Relaxed structures: amorphous SiO2/HfO2 with an oxide layer of 50% Lu and 50% Th

Each slab has the added oxide between SiO2 below and HfO2 above. Learned potentials melted, quenched and relaxed it. DFT then relaxed only its middle, for up to 12 steps.

A slab (Hf24Lu4O110Si24Th4), relaxed in r2SCAN:
166
Lattice="10.5 0 0 0 10.5 0 0 0 30" pbc="T T F"
O 2.996 5.014 5.43
O 5.366 3.873 5.831
O 5.246 6.572 5.77
Si 4.455 5.193 6.133
O 0.257 4.085 6.394
O 7.318 8.254 6.365
Si 1.819 4.564 6.497
O 7.016 1.911 6.569
O 10.146 8.079 6.719
Si 5.887 7.631 6.855
O 3.101 0.407 6.951
O 2.465 3.141 7.018
Si 5.922 2.995 7.091
O 4.772 8.794 7.108
O 1.563 6.036 7.161
Si 8.675 8.676 7.203
O 8.685 10.321 7.252
O 2.119 8.527 7.537
Si 8.118 1.306 7.603
Si 0.922 7.451 7.6
Si 3.167 1.871 7.699
O 9.255 2.443 7.714
Si 3.418 9.474 7.684
O 4.739 2.2 7.847
Si 10.026 3.853 7.847
O 4.248 5.209 7.79
O 6.521 4.073 8.182
O 9.201 5.213 8.248
O 6.17 6.789 8.228
O 8.483 7.932 8.628
Si 5.619 5.339 8.701
O 7.323 1.287 9.018
O 0.644 3.569 9.001
Si 9.276 6.598 9.147
O 0.328 7.123 9.093
O 2.486 1.594 9.154
O 3.622 9.763 9.286
Si 2.877 0.38 10.172
O 5.47 5.322 10.274
Si 0.029 2.959 10.427
O 8.874 3.078 10.438
Si 7.598 2.035 10.469
O 0.121 1.329 10.568
O 8.8 6.21 10.62
O 6.266 2.867 10.839
O 1.728 9.962 10.978
O 3.599 1.026 11.451
Si 5.863 4.295 11.475
O 0.896 3.576 11.62
Si 0.51 0.27 11.719
O 7.761 0.954 11.683
Si 8.022 6.219 12.019
O 7 7.469 12.021
O 9.742 9.857 12.128
O 7.164 4.869 12.258
O 4.578 4.215 12.403
Th 2.816 2.974 12.698
Si 8.439 0.054 12.836
O 1.183 0.98 13.053
Lu 3.142 9.923 13.076
O 9.079 6.333 13.232
Si 6.425 8.22 13.328
O 4.899 8.736 13.26
O 1.79 8.214 13.35
O 7.409 9.518 13.544
O 4.076 1.525 13.998
O 8.935 0.821 14.165
O 9.422 3.904 14.392
Si 9.607 5.495 14.506
O 1.81 3.416 14.684
O 6.472 7.321 14.663
Si 1.58 7.422 14.718
Lu 0.054 2.109 14.794
O 0.621 6.049 14.802
O 3.234 9.844 15.133
O 2.962 6.668 15.254
Si 4.708 2.097 15.366
O 6.347 1.869 15.539
O 4.476 3.709 15.463
Lu 4.496 8.144 15.497
O 8.742 5.781 15.864
O 1.01 8.412 15.912
Th 7.785 0.138 16.338
Th 7.349 3.867 16.271
O 8.965 2.168 16.424
Th 2.602 4.681 16.439
O 0.969 1.409 16.66
O 4.081 1.446 16.738
O 6.189 9.014 16.684
Lu 7.404 7.224 16.75
O 6.051 5.549 16.866
O 9.175 8.748 16.902
Hf 2.589 10.484 16.863
Si 0.237 8.479 17.366
O 3.576 8.713 17.357
O 0.906 3.953 18.066
O 3.237 6.134 18.13
O 1.021 9.723 18.107
O 0.605 7.079 18.154
O 6.237 0.394 18.329
O 8.888 0.485 18.333
Hf 10.201 2.035 18.257
O 6.209 3.485 18.363
O 3.634 3.587 18.423
O 8.851 3.783 18.382
O 8.458 6.686 18.536
O 5.802 7.26 18.727
Hf 5.038 9.172 18.657
O 3.512 0.269 18.795
Hf 5.099 5.305 18.758
Hf 4.903 1.909 18.905
Hf 10.06 5.443 18.896
O 1.228 1.751 19.657
Hf 2.364 6.989 19.928
Hf 7.74 0.183 20.029
Hf 2.301 3.563 19.994
Hf 7.601 3.562 20.077
Hf 7.422 7.33 20.143
Hf 1.996 10.221 20.128
O 6.49 5.314 20.227
O 1.163 5.356 20.202
O 6.386 9.135 20.221
O 6.431 1.876 20.335
O 3.671 8.751 20.32
O 9.038 1.955 20.417
O 1.171 8.532 20.383
O 3.748 2.132 20.535
O 3.757 5.358 20.474
O 8.824 8.882 20.485
O 9.028 5.217 20.565
O 2.568 0.113 22.142
O 7.819 0.113 22.131
O 2.57 3.592 22.141
O 7.82 3.591 22.133
O 2.582 7.102 22.137
O 7.833 7.102 22.128
O 5.098 0.104 22.337
O 10.35 0.104 22.338
O 5.099 3.597 22.337
O 10.35 3.597 22.338
O 5.109 7.101 22.325
O 10.36 7.1 22.328
Hf 9.233 1.85 22.621
Hf 3.981 1.851 22.628
Hf 3.994 5.35 22.619
Hf 9.246 5.348 22.615
Hf 3.993 8.851 22.621
Hf 9.246 8.851 22.613
Hf 1.323 0.102 23.729
Hf 6.576 0.102 23.72
Hf 1.325 3.597 23.728
Hf 6.576 3.597 23.721
Hf 1.331 7.099 23.722
Hf 6.583 7.1 23.713
O 2.619 1.853 24.11
O 5.428 1.852 24.15
O 7.87 1.852 24.101
O 2.627 5.349 24.092
O 7.878 5.349 24.083
O 0.186 5.353 24.146
O 5.438 5.355 24.141
O 0.186 8.847 24.144
O 5.439 8.848 24.143
O 2.627 8.853 24.093
O 7.878 8.854 24.082
O 0.176 1.85 24.151

A slab (Hf24Lu4O110Si24Th4), relaxed in r2SCAN:
166
Lattice="10.5 0 0 0 10.5 0 0 0 30" pbc="T T F"
O 10.183 8.895 5.423
O 0.717 1.18 5.646
O 9.416 6.224 5.694
O 10.373 3.712 5.772
O 7.665 4.291 6.044
O 4.187 0.811 6.141
Si 0.645 10.102 6.118
O 5.076 3.48 6.186
Si 9.2 7.764 6.189
O 7.568 8.087 6.243
O 2.51 2.918 6.323
Si 9.216 4.729 6.348
O 2.205 9.547 6.274
Si 0.905 2.618 6.449
O 4.89 8.663 6.596
Si 3.995 2.358 6.715
Si 6.223 4.49 6.792
O 5.842 6.102 6.754
Si 3.746 9.859 6.815
Si 6.169 7.696 7.052
O 10.27 10.38 7.452
O 9.73 7.758 7.724
O 9.373 4.705 7.978
O 0.59 2.769 8.069
O 4.166 2.169 8.335
O 6.368 3.982 8.32
O 3.679 10.112 8.435
Si 9.988 9.17 8.465
O 6.127 0.39 8.617
O 6.428 7.874 8.675
Si 10.389 3.931 8.991
Si 4.596 0.791 9.098
O 0.977 9.071 9.086
O 8.571 9.499 9.143
Si 6.907 9.447 9.226
O 1.042 4.898 9.527
Si 6.458 4.054 9.893
O 9.633 3.226 10.244
O 4.932 4.158 10.322
O 7.09 2.656 10.419
O 4.389 1.029 10.722
O 7.273 5.251 10.699
Si 1.091 8.671 10.685
O 6.391 9.458 10.709
O 1.417 7.131 10.786
Si 1.462 5.547 10.933
O 8.834 0.815 11.081
Si 8.533 2.392 11.075
O 2.957 5.187 11.342
O 10.118 8.958 11.352
O 2.102 9.453 11.689
Si 4.321 4.494 11.766
O 0.434 5.041 12.071
Si 9.531 10.285 12.106
Si 6.95 5.858 12.179
Si 4.341 1.475 12.299
O 4.263 3.075 12.539
O 5.42 5.43 12.547
O 7.304 7.387 12.467
O 0.321 0.596 12.702
O 8.424 2.772 12.658
Lu 6.364 9.394 12.68
O 2.961 0.972 13.008
Si 1.776 10.409 12.972
O 5.572 0.918 13.24
O 8.524 9.723 13.227
O 8.018 5.255 13.329
O 4.699 8.402 13.551
Si 8.302 3.751 13.924
O 2.714 4.981 13.874
Hf 0.737 4.855 13.98
Lu 8.686 7.628 14.175
O 1.549 9.726 14.456
O 0.022 6.544 14.595
O 9.699 3.711 14.747
O 7.056 3.451 14.932
Si 5.235 8.082 15
O 6.813 8.639 15.064
O 5.256 6.471 15.394
Hf 3.375 5.606 15.564
Th 6.075 1.475 15.672
O 9.777 9.041 15.817
Si 0.59 10.047 15.754
O 0.563 1.165 16.017
O 3.934 1.312 16.102
O 1.452 4.563 16.076
O 8.233 6.601 16.134
O 2.35 7.096 16.102
O 4.507 8.928 16.169
O 7.641 0.406 16.775
Th 6.698 5.089 16.945
Th 0.372 6.645 16.945
Hf 0.76 2.945 17.139
O 4.376 4.597 17.05
O 1.397 9.495 17.116
Hf 3.455 10.283 17.146
Th 7.707 8.686 17.342
O 6.701 2.808 17.524
O 10.129 4.494 18.068
O 6.222 7.024 18.108
O 5.204 10.43 18.178
O 2.295 3.202 18.394
O 9.266 7.303 18.424
O 10.239 1.814 18.472
Lu 8.144 1.53 18.588
O 2.439 0.656 18.733
O 2.3 6.144 18.714
Hf 3.661 4.64 18.928
O 9.037 9.95 19.008
Hf 0.531 10.397 18.984
O 5.794 4.809 19.316
O 0.882 8.602 19.861
O 4.139 8.372 20.007
O 8.091 3.422 20.054
Hf 9.876 4.466 20.091
Hf 5.904 6.843 20.099
O 6.938 8.683 20.054
Hf 5.362 10.036 20.051
O 6.725 1.164 20.232
Hf 2.332 2.037 20.277
O 4.108 3.178 20.288
Hf 2.357 7.345 20.299
Lu 9.176 8.02 20.369
Hf 6.154 3.099 20.532
O 0.863 3.437 20.593
O 4.004 5.952 20.743
O 0.793 0.697 20.789
O 0.39 6.156 20.78
O 7.699 6.184 20.799
O 3.971 0.681 20.893
O 2.327 2.097 22.426
O 5.826 2.095 22.427
O 9.332 2.099 22.428
O 2.325 7.347 22.425
O 5.83 7.344 22.423
O 9.337 7.349 22.426
O 2.323 4.819 22.623
O 5.825 4.817 22.62
O 9.327 4.82 22.62
O 2.328 10.07 22.626
O 5.827 10.067 22.62
O 9.329 10.07 22.625
Hf 0.578 0.685 22.913
Hf 4.076 0.683 22.911
Hf 7.576 0.682 22.912
Hf 0.576 5.937 22.909
Hf 4.074 5.932 22.905
Hf 7.575 5.932 22.907
Hf 2.323 3.347 24.012
Hf 5.823 3.346 24.011
Hf 9.326 3.349 24.012
Hf 2.327 8.596 24.012
Hf 5.827 8.593 24.009
Hf 9.329 8.598 24.014
O 0.576 2.055 24.385
O 4.075 2.05 24.385
O 7.572 2.05 24.383
O 0.572 4.497 24.438
O 4.075 4.492 24.433
O 7.575 4.493 24.434
O 0.577 7.303 24.385
O 4.078 7.298 24.378
O 7.577 7.3 24.378
O 0.579 9.745 24.442
O 4.079 9.74 24.437
O 7.575 9.742 24.437

A slab (Hf24Lu4O110Si24Th4), relaxed in r2SCAN:
166
Lattice="10.5 0 0 0 10.5 0 0 0 30" pbc="T T F"
O 1.71 0.561 5.481
O 2.025 3.406 5.608
O 8.828 3.955 5.919
O 2.77 6.049 5.87
O 9.518 6.581 5.86
O 4.935 7.755 5.984
O 2.35 8.626 5.988
O 10.242 9.147 5.954
Si 1.447 2 6.201
O 10.325 1.927 6.324
Si 1.227 9.735 6.324
O 7.623 1.511 6.429
Si 3.375 7.465 6.439
O 7.717 8.217 6.535
Si 2.111 4.739 6.584
Si 9.323 7.994 6.643
Si 8.882 2.516 6.696
Si 9.522 5.212 6.703
Si 6.15 8.318 6.955
O 5.924 9.937 7.047
O 0.576 4.932 7.083
Si 6.875 0.625 7.595
O 2.175 1.933 7.659
O 3.033 4.495 7.88
O 1.116 10.161 7.913
O 8.635 5.38 8.07
O 3.365 7.484 8.064
O 9.944 7.774 8.149
O 8.842 2.826 8.294
O 5.944 7.46 8.335
O 8.086 10.448 8.44
O 5.98 1.523 8.587
Si 1.67 0.915 8.811
Si 8.258 4.146 9.046
Si 4.543 7.228 9.153
Si 9.07 9.194 9.177
O 0.416 1.89 9.292
O 6.67 3.954 9.269
Si 3.27 4.433 9.451
Si 5.763 2.634 9.726
O 4.259 3.199 9.824
O 4.138 5.78 9.838
O 7.956 8.331 10.022
O 2.671 0.897 10.075
O 1.776 4.169 10.118
Si 0.418 3.196 10.253
O 9.478 4.031 10.271
O 4.385 8.324 10.309
O 10 9.883 10.301
O 6.18 1.882 11.108
Si 2.273 1.445 11.583
O 0.819 2.328 11.63
Si 7.731 8.528 11.616
Si 4.827 8.505 11.838
O 6.308 7.842 12.004
O 7.506 10.187 11.964
O 4.901 10.124 12.078
Si 6.171 0.675 12.197
O 1.82 0.062 12.297
O 3.237 2.313 12.503
O 9.022 8.128 12.48
Th 10.02 0.055 12.58
O 3.758 7.93 12.883
O 8.993 2.017 13.287
O 1.538 6.379 13.324
O 0.076 4.206 13.58
O 6.038 1.244 13.667
O 8.126 4.758 13.841
Lu 9.901 6.347 13.816
Lu 2.182 3.683 13.879
Si 2.941 6.899 13.932
Si 9.171 3.469 13.979
O 3.855 5.559 14.233
O 0.555 9.667 14.36
Th 2.854 10.324 14.446
O 1.366 1.746 14.589
Lu 6.129 5.38 14.875
O 6.382 7.507 14.863
O 2.625 8.002 15.111
O 8.961 7.947 15.158
O 3.901 2.402 15.406
Hf 5.862 1.197 15.626
O 9.34 3.181 15.629
Si 7.458 8.461 15.568
O 7.247 10.142 15.642
O 6.547 3.173 15.726
O 4.475 10.343 15.838
O 0.221 6.094 15.923
O 1.907 3.867 16.301
Th 0.517 8.406 16.331
Th 0.385 1.625 16.527
O 7.351 5.537 16.601
Si 3.401 3.234 16.68
O 9.651 10.298 16.719
O 1.884 10.375 16.863
O 4.389 4.475 17
Hf 7.89 3.657 17.071
O 7.479 8.354 17.219
Hf 0.844 5.189 17.599
O 6.323 1.165 17.842
O 1.809 6.988 17.836
O 8.871 2.014 17.946
Hf 7.959 10.335 17.883
O 3.136 2.252 18.01
O 9.346 4.991 18.111
Hf 8.052 6.581 18.232
O 9.685 7.811 18.315
O 5.954 6.703 18.462
O 0.655 3.207 18.738
O 6.59 3.863 18.756
Hf 4.848 5.068 18.838
Lu 2.906 10.467 18.832
O 2.593 4.949 19.072
O 4.068 8.781 19.282
O 9.623 10.472 19.321
O 7.25 9.402 19.548
O 1.433 9.093 19.643
Hf 5.959 2.147 19.703
Hf 2.501 7.291 19.693
Hf 9.744 1.929 19.769
Hf 2.511 3.028 19.851
Hf 5.879 8.073 19.912
Hf 10.044 8.572 20.046
O 4.484 3.588 20.119
O 4.229 1.114 20.235
O 1.156 1.368 20.318
O 7.81 6.779 20.254
O 7.777 1.589 20.366
O 4.331 6.469 20.367
O 0.709 6.723 20.389
O 2.587 2.546 21.966
O 6.087 2.553 21.971
O 9.581 2.55 21.96
O 2.596 7.795 21.962
O 6.102 7.801 21.965
O 9.586 7.796 21.956
O 2.594 0.019 22.154
O 6.092 0.023 22.161
O 9.589 0.023 22.15
O 2.592 5.267 22.162
O 6.091 5.274 22.168
O 9.591 5.268 22.158
Hf 0.84 1.135 22.439
Hf 7.84 1.142 22.445
Hf 0.841 6.381 22.443
Hf 7.844 6.389 22.447
Hf 4.342 1.138 22.452
Hf 4.342 6.386 22.451
Hf 9.588 3.797 23.55
Hf 2.594 9.049 23.544
Hf 9.592 9.05 23.54
Hf 2.588 3.796 23.554
Hf 6.089 3.803 23.558
Hf 6.097 9.051 23.55
O 0.832 2.501 23.915
O 4.335 2.504 23.928
O 7.84 2.508 23.924
O 0.842 7.753 23.91
O 4.347 7.754 23.92
O 7.852 7.758 23.922
O 0.839 4.944 23.977
O 4.336 4.947 23.982
O 7.841 4.952 23.979
O 0.843 10.195 23.965
O 4.342 10.195 23.974
O 7.845 10.201 23.972

A slab (Hf24Lu4O110Si24Th4), relaxed in r2SCAN:
166
Lattice="10.5 0 0 0 10.5 0 0 0 30" pbc="T T F"
O 8.546 9.016 5.471
O 9.991 1.163 5.668
O 8.214 6.169 5.701
O 1.482 3.083 6.097
O 9.409 3.753 6.114
Si 7.879 7.685 6.235
Si 9.007 10.452 6.223
O 6.736 4.058 6.297
O 7.59 0.715 6.44
O 2.165 5.665 6.38
O 6.249 7.796 6.39
Si 10.462 2.546 6.458
Si 8.198 4.75 6.544
O 4.088 3.887 6.718
O 3.49 7.952 6.684
Si 2.477 4.132 6.865
O 5.176 10.099 6.906
Si 4.969 8.501 7.128
Si 5.566 3.624 7.346
Si 2.273 7.023 7.279
O 0.841 7.789 7.328
Si 6.334 0.602 7.458
O 9.816 9.944 7.548
O 5.664 2.043 7.658
O 8.616 7.689 7.673
O 10.492 2.224 8.04
Si 10.016 8.405 8.049
O 8.33 4.993 8.161
O 2.137 4.033 8.45
O 5.89 4.426 8.745
O 4.992 8.235 8.717
O 6.987 0.029 8.823
O 2.608 6.528 8.803
Si 7.31 4.896 9.425
O 10.37 8.155 9.595
Si 10.285 2.241 9.658
O 6.951 6.492 9.736
Si 2.089 3.79 10.009
Si 5.775 7.559 9.987
O 0.355 0.827 10.216
O 0.531 3.537 10.253
O 2.851 2.441 10.41
Si 3.013 6.566 10.355
Si 7.094 10.214 10.407
O 8.864 2.32 10.463
O 8.659 9.853 10.708
O 4.549 6.795 10.771
O 6.335 8.82 10.815
O 7.449 4.25 10.887
O 2.584 5.075 10.915
O 2.137 7.748 11.039
Si 0.499 7.915 11.046
O 6.599 0.961 11.218
Si 9.944 0.097 11.346
Si 8.461 3.301 11.765
O 3.921 0.44 11.892
Si 3.126 1.852 11.901
O 10.3 6.789 11.891
O 0.435 9.346 11.855
O 9.65 4.141 12.346
O 4.078 2.982 12.597
O 9.5 0.773 12.708
O 1.846 1.448 12.821
Lu 5.709 1.456 12.964
Lu 2.481 9.805 13.126
O 7.629 2.729 13.182
Hf 0.22 5.507 13.405
O 2.09 6.449 13.744
Lu 3.349 4.689 13.773
O 1.481 3.927 14.049
O 6.818 0.043 14.139
Th 8.956 9.596 14.289
O 3.887 8.879 14.43
O 0.735 10.053 14.494
O 4.256 0.832 14.592
Si 8.236 2.534 14.795
O 9.775 6.366 14.832
Th 0.817 1.927 14.944
O 9.461 3.585 14.878
O 7.228 8.285 15.147
O 9.034 1.139 15.191
O 4.804 3.309 15.201
Hf 5.524 9.721 15.503
O 3.975 5.523 15.692
Si 4.196 1.871 15.836
Th 2.711 7.498 15.918
O 7.174 2.72 15.961
Si 5.189 4.596 16.246
O 6.54 5.479 16.171
O 2.689 2.103 16.305
O 4.917 8.062 16.627
Th 9.683 5.041 16.733
O 5.23 1.096 16.847
O 1.204 6.009 16.915
Hf 6.81 7.38 16.888
O 1.627 9.127 16.901
O 0.343 2.923 17.108
O 6.933 9.521 17.264
O 8.714 7.023 17.599
O 5.099 3.876 17.693
Hf 6.617 2.416 17.968
O 8.062 3.765 18.312
O 2.807 0.691 18.584
Hf 1.499 2.322 18.625
O 3.101 7.661 18.581
O 2.516 4.096 18.736
O 7.575 0.752 18.777
Hf 1.677 9.387 18.799
O 0.262 0.366 18.93
Si 6.939 9.607 18.931
Lu 1.594 6.106 19
O 6.764 7.859 19.031
O 10.106 5.442 19.143
O 0.344 7.985 19.468
O 5.306 2.347 19.644
Hf 8.913 7.352 19.59
O 5.256 5.772 19.693
O 5.485 9.789 19.707
O 10.448 2.646 19.929
Hf 4.151 4.128 19.908
Hf 4.47 7.524 20.034
Hf 4.083 0.739 20.103
Hf 9.22 0.873 20.06
Hf 8.968 4.089 20.093
O 8.259 9.404 20.163
O 2.957 9.42 20.544
O 2.84 2.368 20.574
O 7.99 2.391 20.643
O 8.051 5.857 20.598
O 2.972 5.951 20.62
O 4.068 0.638 22.182
O 9.32 0.641 22.191
O 4.066 4.142 22.184
O 9.317 4.144 22.191
O 4.069 7.641 22.183
O 9.319 7.64 22.19
O 1.54 0.646 22.382
O 6.792 0.648 22.382
O 1.538 4.145 22.379
O 6.791 4.147 22.382
O 1.541 7.644 22.381
O 6.793 7.647 22.384
Hf 2.654 2.396 22.667
Hf 7.906 2.396 22.674
Hf 2.655 5.895 22.667
Hf 7.907 5.896 22.676
Hf 2.656 9.395 22.668
Hf 7.908 9.396 22.675
Hf 0.072 0.645 23.774
Hf 5.319 0.644 23.768
Hf 0.072 4.145 23.773
Hf 5.319 4.145 23.768
Hf 0.072 7.644 23.773
Hf 5.319 7.645 23.769
O 4.024 2.393 24.138
O 9.276 2.397 24.147
O 4.026 5.896 24.139
O 9.277 5.897 24.149
O 4.026 9.393 24.14
O 9.278 9.392 24.148
O 1.218 2.396 24.195
O 6.465 2.396 24.195
O 1.219 5.894 24.194
O 6.466 5.895 24.196
O 1.218 9.396 24.194
O 6.466 9.398 24.195

A slab (Hf24Lu4O110Si24Th4), relaxed in r2SCAN:
166
Lattice="10.5 0 0 0 10.5 0 0 0 30" pbc="T T F"
O 1.194 2.421 5.398
O 9.444 0.815 5.757
O 3.773 2.955 5.823
O 1.853 4.984 5.78
O 1.628 7.661 5.875
O 5.391 8.342 6.031
Si 2.246 3.444 6.115
O 3.962 6.274 6.101
O 7.312 9.922 6.056
O 5.031 0.62 6.171
Si 0.433 1.247 6.219
O 1.341 10.381 6.176
O 9.752 8.802 6.346
Si 2.404 6.354 6.47
O 6.418 5.698 6.602
Si 0.856 8.887 6.614
Si 5.823 9.786 6.645
Si 8.786 10.09 6.609
Si 4.861 2.137 6.73
O 6.269 3.005 6.742
Si 5.295 6.881 6.745
Si 6.443 4.4 7.595
O 0.125 1.775 7.723
O 2.088 3.343 7.714
O 2.34 6.485 8.099
O 1.108 8.76 8.211
O 8.699 10.322 8.224
O 4.353 1.982 8.281
O 5.27 7.155 8.347
O 5.719 9.681 8.274
O 5.158 4.375 8.59
O 7.704 4.504 8.626
Si 0.986 2.712 8.703
Si 1.553 7.498 9.113
Si 5.941 8.342 9.203
O 0.121 3.906 9.35
Si 4.707 3.021 9.454
O 7.507 8.491 9.725
Si 8.596 9.764 9.703
O 1.433 1.67 9.847
O 0.767 6.469 10.037
Si 7.589 5.039 10.181
O 5.917 2.443 10.346
O 2.418 8.329 10.275
O 9.938 9.194 10.384
O 8.07 0.542 10.534
O 3.452 3.02 10.489
Si 0.028 5.091 10.479
O 9.021 5.732 10.504
O 5.069 8.614 10.537
O 6.573 6.22 10.57
O 3.432 0.246 10.672
Si 2.641 1.66 10.932
Si 3.63 9.17 10.968
O 7.505 3.993 11.433
Si 6.406 2.858 11.854
O 0.391 4.481 11.891
Si 8.306 0.586 12.144
Th 7.634 7.355 12.268
Th 0.537 9.512 12.283
O 1.984 1.573 12.395
O 9.843 1.016 12.529
O 3.42 8.894 12.569
O 8.216 9.541 12.603
O 7.29 1.717 12.658
O 9.963 7.565 12.84
O 5.252 3.134 12.893
Lu 0.534 2.924 13.23
O 5.806 7.821 13.299
O 5.34 10.48 13.335
Si 4.775 9.03 13.605
O 0.936 9.063 14.414
Lu 5.493 1.708 14.473
O 8.277 6.106 14.47
O 1.835 4.11 14.58
Hf 10.008 7.534 14.814
O 7.298 3.447 15.036
O 4.261 8.863 15.137
O 3.489 1.358 15.315
O 10.331 2.434 15.289
O 8.867 8.983 15.434
Si 7.616 5 15.505
O 7.283 0.803 15.617
O 3.394 6.088 15.585
Si 2.007 5.311 15.681
O 0.734 6.308 15.693
Lu 2.461 9.889 15.74
Lu 1.907 2.521 16.123
Hf 8.627 2.352 16.368
O 6.355 5.596 16.379
Si 8.098 10.058 16.387
O 8.593 4.608 16.778
Th 4.63 7.315 16.908
O 1.52 0.709 17.081
O 2.022 4.429 17.117
O 9.109 0.541 17.195
O 2.619 8.502 17.323
O 7.168 9.038 17.258
O 7.884 2.739 18.315
Hf 6.962 4.682 18.273
O 5.351 3.586 18.584
O 3.413 6.407 18.647
O 0.284 2.796 18.706
O 5.017 9.101 18.71
O 6.111 6.516 18.871
O 0.358 9.465 18.878
Hf 1.315 0.904 18.989
O 0.761 6.235 19.035
Hf 1.733 4.351 19.168
Hf 1.932 8.009 19.154
Hf 6.944 8.596 19.195
O 2.758 2.414 19.295
O 8.392 4.888 19.791
O 8.65 7.712 19.849
O 2.614 10.133 19.773
O 7.881 10.218 19.94
Th 9.082 2.714 20.179
Hf 4.517 2.95 20.274
Hf 9.822 6.198 20.441
Hf 4.555 6.261 20.366
Hf 9.654 9.503 20.438
O 3.207 4.613 20.502
Hf 4.357 9.691 20.49
O 0.061 0.916 20.742
O 3.245 7.862 20.695
O 5.241 1.053 20.814
O 0.336 4.382 20.852
O 5.719 4.526 20.974
O 0.454 7.928 20.983
O 5.803 8.077 20.956
O 4.445 2.725 22.575
O 9.695 2.727 22.574
O 4.444 6.228 22.574
O 9.694 6.229 22.572
O 4.444 9.726 22.573
O 9.694 9.729 22.572
O 1.723 2.72 22.77
O 6.972 2.721 22.77
O 1.722 6.218 22.769
O 6.973 6.219 22.772
O 1.722 9.72 22.769
O 6.972 9.72 22.769
Hf 0.609 0.97 23.058
Hf 5.859 0.969 23.057
Hf 0.61 4.47 23.058
Hf 5.86 4.471 23.059
Hf 0.61 7.97 23.056
Hf 5.86 7.97 23.058
Hf 3.195 2.719 24.16
Hf 8.446 2.72 24.159
Hf 3.195 6.219 24.159
Hf 8.446 6.22 24.158
Hf 3.196 9.718 24.157
Hf 8.446 9.72 24.158
O 4.491 0.971 24.53
O 9.741 0.975 24.531
O 4.49 4.474 24.53
O 9.741 4.475 24.528
O 4.491 7.974 24.531
O 9.741 7.975 24.529
O 2.05 0.969 24.584
O 7.3 0.97 24.582
O 2.05 4.468 24.584
O 7.3 4.47 24.586
O 2.05 7.968 24.582
O 7.301 7.97 24.583
